Relaxed surfaces of Cd2SbAs (Pca21)

Miller indices refer to the conventional cell with roughly a = 8.0 Å, b = 6.2 Å, c = 8.2 Å. A slab's termination, or an adsorbate's site, needn't be the most stable one. Unless it was free, the lattice is the bulk crystal's, which may come from another functional.

A (010) slab (8 As, 16 Cd and 8 Sb atoms), relaxed in r2SCAN+rVV10:
32
Lattice="8.0482 0 0 0 8.3074 0 0 0 25.4108" pbc="T T F"
Sb 4.554 3.331 6.878
Sb 7.519 7.485 6.878
Cd 2.856 1.49 8.053
Cd 1.168 5.644 8.053
Cd 6.762 2.813 8.501
Cd 5.31 6.967 8.501
As 0.454 0.756 8.802
As 3.57 4.909 8.802
As 4.561 0.756 10.211
As 7.512 4.91 10.211
Cd 3.177 3.056 10.804
Cd 0.847 7.21 10.804
Cd 6.922 1.123 11.373
Cd 5.15 5.276 11.373
Sb 0.611 3.297 11.953
Sb 3.413 7.45 11.953
Sb 4.635 3.297 13.457
Sb 7.437 7.45 13.457
Cd 2.898 1.123 14.038
Cd 1.126 5.276 14.038
Cd 7.201 3.056 14.607
Cd 4.871 7.21 14.607
As 0.537 0.756 15.2
As 3.488 4.91 15.2
As 4.478 0.756 16.609
As 7.594 4.909 16.609
Cd 2.738 2.813 16.91
Cd 1.286 6.967 16.91
Cd 6.88 1.49 17.357
Cd 5.192 5.644 17.357
Sb 0.53 3.331 18.533
Sb 3.495 7.485 18.533

A (010) slab (8 As, 16 Cd and 8 Sb atoms), relaxed in r2SCAN+rVV10:
32
Lattice="8.0482 0 0 0 8.3074 0 0 0 25.5232" pbc="T T F"
As 4.626 0.878 6.918
As 7.446 5.032 6.918
Cd 3.043 2.623 7.956
Cd 0.981 6.777 7.956
Cd 6.667 1.288 8.473
Cd 5.405 5.441 8.473
Sb 0.498 3.433 8.724
Sb 3.526 7.586 8.724
Sb 4.585 3.436 10.393
Sb 7.487 7.589 10.393
Cd 2.983 1.079 10.976
Cd 1.041 5.233 10.976
Cd 7.096 2.993 11.557
Cd 4.977 7.147 11.557
As 0.586 0.887 12.139
As 3.439 5.04 12.139
As 4.61 0.887 13.384
As 7.463 5.04 13.384
Cd 3.072 2.993 13.966
Cd 0.953 7.147 13.966
Cd 7.007 1.079 14.547
Cd 5.065 5.233 14.547
Sb 0.561 3.436 15.13
Sb 3.463 7.589 15.13
Sb 4.522 3.433 16.8
Sb 7.55 7.586 16.8
Cd 2.643 1.288 17.05
Cd 1.381 5.441 17.05
Cd 7.067 2.623 17.567
Cd 5.006 6.777 17.567
As 0.602 0.878 18.605
As 3.422 5.032 18.605

A (001) slab (8 As, 16 Cd and 8 Sb atoms), relaxed in r2SCAN+rVV10 with the first 16 atoms held:
32
Lattice="6.2499 0 0 0 8.0482 0 0 0 29.0984" pbc="T T F"
Cd 4.305 0.943 11.344
Cd 1.945 4.967 11.344
Sb 5.515 3.443 11.666
Sb 0.735 7.467 11.666
As 2.447 0.54 13.323
As 3.803 4.564 13.323
Cd 1.371 2.945 13.601
Cd 4.879 6.969 13.601
Cd 4.305 3.082 15.497
Cd 1.945 7.106 15.497
Sb 5.515 0.581 15.82
Sb 0.735 4.605 15.82
As 2.447 3.484 17.477
As 3.803 7.508 17.477
Cd 1.371 1.079 17.755
Cd 4.879 5.103 17.755
Sb 5.42 0.376 7.284
Sb 0.83 4.4 7.284
Cd 4.662 2.903 8.012
Cd 1.588 6.927 8.012
As 2.375 3.443 9.211
As 3.875 7.467 9.211
Cd 0.977 1.262 9.47
Cd 5.273 5.286 9.47
Cd 4.063 1.107 19.626
Cd 2.187 5.131 19.626
Sb 5.512 3.445 19.97
Sb 0.738 7.469 19.97
Cd 1.703 2.819 21.292
Cd 4.546 6.843 21.292
As 2.41 0.391 21.769
As 3.84 4.415 21.769

A (111) slab (12 As, 24 Cd and 12 Sb atoms), relaxed in r2SCAN+rVV10 with the first 19 atoms held:
48
Lattice="10.1899 0 0 3.8333 9.6633 0 0 0 26.8506" pbc="T T F"
Cd 5.319 2.007 11.173
Cd 10.178 1.852 11.434
Cd 10.396 8.864 11.476
Sb 13.114 8.846 12.137
Cd 3.845 6.162 12.311
Cd 8.705 6.007 12.571
Sb 7.02 3.651 12.75
As 11.264 5.449 12.967
Sb 7.003 8.178 13.262
As 5.105 0.279 13.537
Sb 11.099 2.982 13.874
Cd 3.627 2.41 14.206
As 5.084 4.735 14.168
Cd 8.252 2.102 14.726
As 12.949 9.229 14.737
Cd 12.127 6.651 15.2
Cd 5.319 9.148 15.417
Cd 6.563 6.343 15.72
Cd 10.178 8.994 15.677
Sb 2.801 1.711 7.678
Cd 10.72 3.309 7.94
Cd 5.043 3.222 8.14
Sb 10.946 6.196 8.251
Cd 7.457 8.782 8.479
As 4.9 7.981 8.571
Cd 12.523 8.496 8.7
Sb 6.929 1.098 8.87
As 8.742 2.855 9.515
Sb 4.802 5.599 9.643
As 9.061 7.201 9.814
Cd 7.477 5.069 10.071
As 2.715 2.079 10.374
Cd 1.949 4.752 10.414
Cd 5.643 9.105 10.946
Sb 9.318 6.223 16.404
Cd 10.127 3.446 16.536
Cd 4.77 3.48 16.81
Sb 2.965 1.292 17.088
As 7.203 2.598 17.168
Sb 3.413 5.788 17.449
As 5.29 7.603 17.853
Cd 13.689 9.577 18.066
Sb 7.089 0.24 18.306
Cd 8.135 8.86 18.392
As 1.017 2.24 18.616
Cd 7.67 4.596 18.671
Cd 11.441 4.974 18.957
As 9.248 6.53 19.131

A (100) slab (8 As, 16 Cd and 8 Sb atoms), relaxed in r2SCAN+rVV10:
32
Lattice="6.2499 0 0 0 8.3074 0 0 0 28.6103" pbc="T T F"
Sb 5.513 0.844 7.282
As 2.493 3.348 7.433
Cd 1.242 7.347 8.011
Cd 4.178 5.233 8.094
As 3.849 7.715 8.782
Sb 0.752 4.763 8.862
Cd 1.824 1.567 9.252
Cd 4.857 2.667 9.322
Cd 4.895 7.211 11.181
Cd 1.959 5.209 11.364
Sb 0.772 0.806 11.733
As 3.857 3.251 11.74
Sb 5.553 4.947 12.819
As 2.503 7.436 12.785
Cd 4.349 1.12 13.287
Cd 1.416 3.004 13.421
Cd 1.416 7.158 15.189
Cd 4.349 5.274 15.323
Sb 5.553 0.793 15.791
As 2.503 3.283 15.825
Sb 0.772 4.96 16.877
As 3.857 7.405 16.87
Cd 1.959 1.055 17.246
Cd 4.895 3.058 17.43
Cd 4.857 6.821 19.288
Cd 1.824 5.721 19.359
Sb 0.752 0.609 19.748
As 3.849 3.561 19.829
Cd 4.178 1.08 20.516
Cd 1.242 3.194 20.6
As 2.493 7.501 21.177
Sb 5.513 4.998 21.328
